Relaxed structures from a DFT study of gaseous Si2H5(NiPr2); name: (diisopropylamino)disilane

They can include metastable forms and fragments. An ion may have rearranged or come apart. Learned potentials proposed many of the starting structures.

The neutral form of the molecule with SMILES CC(C)N(C(C)C)[SiH2][SiH3] (6 C, 19 H, 1 N and 2 Si atoms, singlet), relaxed in ωB97X-D3(BJ):
28
pbc="F F F"
C -2.093 -1.355 0.898
C -0.873 -1.202 -0.015
C -1.273 -1.024 -1.484
N 0.034 -0.15 0.46
C -0.446 1.237 0.435
C -0.408 1.864 1.83
C 0.306 2.09 -0.592
Si 1.69 -0.575 0.644
Si 2.746 -1.054 -1.389
H -2.723 -2.198 0.571
H -2.719 -0.448 0.884
H -1.776 -1.536 1.936
H -0.303 -2.147 0.052
H -1.886 -1.873 -1.828
H -0.382 -0.962 -2.127
H -1.866 -0.107 -1.631
H -1.502 1.203 0.12
H -0.823 2.885 1.818
H 0.626 1.923 2.205
H -0.992 1.257 2.54
H 0.243 1.643 -1.595
H -0.106 3.11 -0.638
H 1.373 2.176 -0.326
H 1.8 -1.791 1.5
H 2.421 0.535 1.311
H 2.069 -2.194 -2.07
H 2.686 0.118 -2.307
H 4.177 -1.424 -1.199

The cation of the molecule with SMILES CC(C)N(C(C)C)[SiH2][SiH3] (6 C, 19 H, 1 N and 2 Si atoms, charge +1, doublet), relaxed in ωB97X-D3(BJ):
28
pbc="F F F"
C -0.13 -2.164 1.38
C 0.675 -1.2 0.499
C 1.029 -1.788 -0.873
N -0.054 0.064 0.342
C -1.343 0.072 -0.347
C -2.445 0.475 0.644
C -1.268 1.007 -1.561
Si 0.773 1.56 0.956
Si 2.573 1.895 -0.512
H -1.067 -2.476 0.895
H 0.478 -3.065 1.551
H -0.361 -1.716 2.357
H 1.611 -0.948 1.024
H 1.672 -2.666 -0.717
H 1.584 -1.066 -1.49
H 0.137 -2.118 -1.424
H -1.535 -0.953 -0.693
H -3.415 0.401 0.131
H -2.32 1.512 0.989
H -2.465 -0.193 1.516
H -2.229 0.968 -2.094
H -1.095 2.051 -1.26
H -0.476 0.697 -2.257
H 1.184 1.154 2.319
H -0.233 2.638 0.976
H 3.425 0.684 -0.439
H 2.012 2.071 -1.872
H 3.285 3.103 -0.04

The anion of the molecule with SMILES CC(C)N(C(C)C)[SiH2][SiH3] (6 C, 19 H, 1 N and 2 Si atoms, charge -1, doublet), relaxed in ωB97X-D3(BJ):
28
pbc="F F F"
C -1.208 -1.635 0.935
C -1.26 -0.851 -0.387
C -2.68 -0.346 -0.682
N -0.27 0.212 -0.493
C -0.32 1.25 0.532
C 0.831 1.167 1.55
C -0.38 2.644 -0.108
Si 1.311 -0.285 -1.247
Si 3.211 -1.719 -0.795
H -1.914 -2.484 0.923
H -1.471 -0.996 1.795
H -0.191 -2.028 1.093
H -1.005 -1.57 -1.187
H -3.408 -1.177 -0.684
H -2.707 0.149 -1.665
H -3.015 0.384 0.075
H -1.257 1.124 1.105
H 0.712 1.927 2.344
H 1.802 1.335 1.059
H 0.871 0.172 2.018
H -1.257 2.719 -0.77
H -0.443 3.44 0.656
H 0.519 2.818 -0.72
H 1.94 1.068 -1.442
H 0.839 -0.72 -2.612
H 3.542 -1.349 0.636
H 2.565 -3.083 -0.682
H 4.644 -2.165 -1.245

The neutral form of the molecule with SMILES C[CH]N([SiH2][SiH3])C(C)C (5 C, 16 H, 1 N and 2 Si atoms, doublet), relaxed in ωB97X-D3(BJ):
24
pbc="F F F"
C 1.01 -2.333 -0.388
C -0.072 -1.411 0.074
N -0.168 -0.125 -0.463
Si 1.244 0.692 -1.074
Si 2.807 1.14 0.608
C -1.349 0.678 -0.094
C -2.638 0.065 -0.646
C -1.426 0.926 1.415
H 0.976 -3.271 0.185
H 0.923 -2.594 -1.462
H 2.021 -1.908 -0.247
H -0.996 -1.836 0.473
H 0.77 1.975 -1.655
H 1.897 -0.098 -2.151
H 2.184 1.973 1.673
H 3.302 -0.118 1.232
H 3.979 1.881 0.063
H -1.217 1.654 -0.588
H -3.489 0.74 -0.461
H -2.554 -0.103 -1.73
H -2.868 -0.899 -0.166
H -2.272 1.589 1.656
H -1.562 -0.018 1.965
H -0.501 1.399 1.78

The cation of the molecule with SMILES C[CH]N([SiH2][SiH3])C(C)C (5 C, 16 H, 1 N and 2 Si atoms, charge +1, singlet), relaxed in ωB97X-D3(BJ):
24
pbc="F F F"
C 1.249 -2.33 -0.768
C 0.011 -1.515 -0.774
N -0.231 -0.484 -0.051
Si 0.998 0.193 1.171
Si 2.645 1.314 -0.049
C -1.548 0.223 -0.214
C -1.306 1.69 -0.554
C -2.417 0.006 1.02
H 0.987 -3.357 -0.46
H 1.625 -2.403 -1.802
H 2.042 -1.949 -0.116
H -0.783 -1.825 -1.47
H 0.187 1.053 2.05
H 1.448 -1.001 1.917
H 3.739 1.663 0.884
H 2.019 2.517 -0.646
H 3.111 0.388 -1.111
H -2.029 -0.264 -1.077
H -0.665 1.798 -1.442
H -0.853 2.24 0.285
H -2.271 2.17 -0.773
H -1.999 0.496 1.911
H -3.41 0.441 0.837
H -2.549 -1.065 1.232

The anion of the molecule with SMILES C[CH]N([SiH2][SiH3])C(C)C (5 C, 16 H, 1 N and 2 Si atoms, charge -1, singlet), relaxed in ωB97X-D3(BJ):
24
pbc="F F F"
C -0.056 -2.234 0.269
C 0.305 -0.779 0.622
N 0.383 0.097 -0.539
Si 2.04 0.463 -1.134
Si 1.914 -0.785 1.633
C -0.762 0.945 -0.827
C -2.074 0.169 -1.013
C -0.939 2.071 0.207
H -0.073 -2.879 1.167
H -1.039 -2.304 -0.224
H 0.697 -2.635 -0.43
H -0.448 -0.407 1.347
H 2.056 2.016 -1.093
H 1.83 0.382 -2.663
H 2.465 0.555 1.968
H 1.428 -1.31 2.983
H 2.97 -1.774 1.289
H -0.53 1.427 -1.792
H -2.892 0.847 -1.318
H -1.956 -0.607 -1.786
H -2.385 -0.324 -0.076
H -1.748 2.767 -0.082
H -1.189 1.663 1.201
H 0.001 2.638 0.294

The neutral form of the molecule with SMILES CC(C)[N][SiH2][SiH3] (3 C, 12 H, 1 N and 2 Si atoms, doublet), relaxed in ωB97X-D3(BJ):
18
pbc="F F F"
C -1.472 1.627 1.435
C -0.62 0.419 1.049
C -1.423 -0.597 0.215
N 0.542 0.829 0.302
Si 1.84 -0.28 -0.032
Si 1.632 -0.92 -2.269
H -2.338 1.324 2.044
H -0.876 2.35 2.012
H -1.839 2.136 0.529
H -0.296 -0.108 1.972
H -0.842 -1.513 0.023
H -1.705 -0.156 -0.754
H -2.343 -0.881 0.749
H 3.124 0.445 0.156
H 1.846 -1.486 0.853
H 2.775 -1.792 -2.655
H 1.625 0.279 -3.147
H 0.369 -1.677 -2.48

The cation of the molecule with SMILES CC(C)[N][SiH2][SiH3] (3 C, 12 H, 1 N and 2 Si atoms, charge +1, singlet), relaxed in ωB97X-D3(BJ):
18
pbc="F F F"
C -1.625 1.368 1.479
C -0.616 0.85 0.514
C -0.774 1.174 -0.933
N 0.392 0.149 0.923
Si 1.785 -0.577 -0.051
Si 1.008 -2.491 -1.145
H -2.594 0.886 1.268
H -1.348 1.186 2.527
H -1.769 2.448 1.315
H 0.431 0 1.928
H -0.273 0.452 -1.591
H -0.331 2.17 -1.107
H -1.838 1.24 -1.199
H 2.233 0.535 -0.918
H 2.755 -0.833 1.034
H 2.161 -3.098 -1.846
H -0.05 -2.071 -2.096
H 0.451 -3.386 -0.103

The anion of the molecule with SMILES CC(C)[N][SiH2][SiH3] (3 C, 12 H, 1 N and 2 Si atoms, charge -1, singlet), relaxed in ωB97X-D3(BJ):
18
pbc="F F F"
C -1.411 -1.398 0.097
C -0.955 0.026 -0.284
C -2.151 0.81 -0.85
N -0.373 0.742 0.813
Si 1.139 0.447 1.389
Si 2.862 0.285 -0.242
H -0.553 -1.99 0.456
H -2.142 -1.339 0.923
H -1.875 -1.937 -0.751
H -0.24 -0.103 -1.14
H -2.623 0.298 -1.712
H -1.822 1.812 -1.168
H -2.909 0.944 -0.058
H 1.457 -0.825 2.18
H 1.625 1.523 2.321
H 2.973 1.456 -1.177
H 2.757 -0.907 -1.152
H 4.24 0.155 0.353

The neutral form of the molecule with SMILES CC(C)N([SiH][SiH3])C(C)C (6 C, 18 H, 1 N and 2 Si atoms, doublet), relaxed in ωB97X-D3(BJ):
27
pbc="F F F"
C 1.928 -1.232 -1.291
C 1.106 -0.915 -0.039
C 1.996 -0.543 1.151
N 0.098 0.124 -0.298
Si 0.454 1.685 -0.935
Si -0.737 3.331 0.211
C -1.314 -0.245 -0.126
C -1.64 -0.571 1.334
C -1.748 -1.358 -1.084
H 2.635 -2.054 -1.097
H 2.512 -0.354 -1.61
H 1.27 -1.525 -2.123
H 0.558 -1.83 0.233
H 1.385 -0.343 2.044
H 2.7 -1.359 1.383
H 2.583 0.362 0.93
H 1.924 1.918 -0.79
H -2.2 3.175 -0.02
H -0.331 4.669 -0.298
H -0.515 3.302 1.687
H -1.896 0.653 -0.397
H -2.717 -0.768 1.456
H -1.097 -1.465 1.68
H -1.364 0.271 1.987
H -1.228 -2.306 -0.872
H -1.534 -1.074 -2.126
H -2.829 -1.547 -0.991

The cation of the molecule with SMILES CC(C)N([SiH][SiH3])C(C)C (6 C, 18 H, 1 N and 2 Si atoms, charge +1, singlet), relaxed in ωB97X-D3(BJ):
27
pbc="F F F"
C 1.846 -1.11 -1.366
C 1.148 -0.97 -0.015
C 2.123 -0.816 1.151
N 0.172 0.165 -0.039
Si 0.61 1.734 -0.27
Si -1.007 3.433 -0.285
C -1.269 -0.177 0.16
C -1.504 -0.767 1.548
C -1.783 -1.061 -0.974
H 2.49 -2.002 -1.365
H 2.49 -0.241 -1.578
H 1.115 -1.215 -2.181
H 0.546 -1.872 0.157
H 1.586 -0.714 2.106
H 2.773 -1.701 1.216
H 2.776 0.062 1.016
H 2.059 1.948 -0.454
H -1.928 3.088 -1.391
H -0.26 4.687 -0.512
H -1.658 3.367 1.041
H -1.814 0.782 0.108
H -2.582 -0.927 1.7
H -1.007 -1.741 1.67
H -1.142 -0.088 2.335
H -1.299 -2.049 -0.976
H -1.617 -0.588 -1.954
H -2.863 -1.225 -0.85

The anion of the molecule with SMILES CC(C)N([SiH][SiH3])C(C)C (6 C, 18 H, 1 N and 2 Si atoms, charge -1, singlet), relaxed in ωB97X-D3(BJ):
27
pbc="F F F"
C 2.107 -0.808 0.159
C 1 -0.162 1.007
C 1.604 0.768 2.069
N 0.002 0.53 0.199
Si 0.498 1.87 -0.91
Si 0.011 0.928 -3.038
C -1.306 -0.1 0.111
C -2.059 -0.074 1.452
C -1.275 -1.52 -0.478
H 2.833 -1.357 0.787
H 2.645 -0.027 -0.402
H 1.677 -1.508 -0.574
H 0.492 -0.979 1.551
H 0.81 1.162 2.724
H 2.352 0.243 2.691
H 2.09 1.624 1.575
H -0.811 2.678 -0.888
H 0.954 -0.184 -3.436
H 0.161 1.926 -4.162
H -1.341 0.307 -3.334
H -1.885 0.522 -0.59
H -3.079 -0.485 1.349
H -1.537 -0.668 2.222
H -2.133 0.963 1.816
H -0.738 -2.223 0.182
H -0.772 -1.515 -1.457
H -2.298 -1.912 -0.622
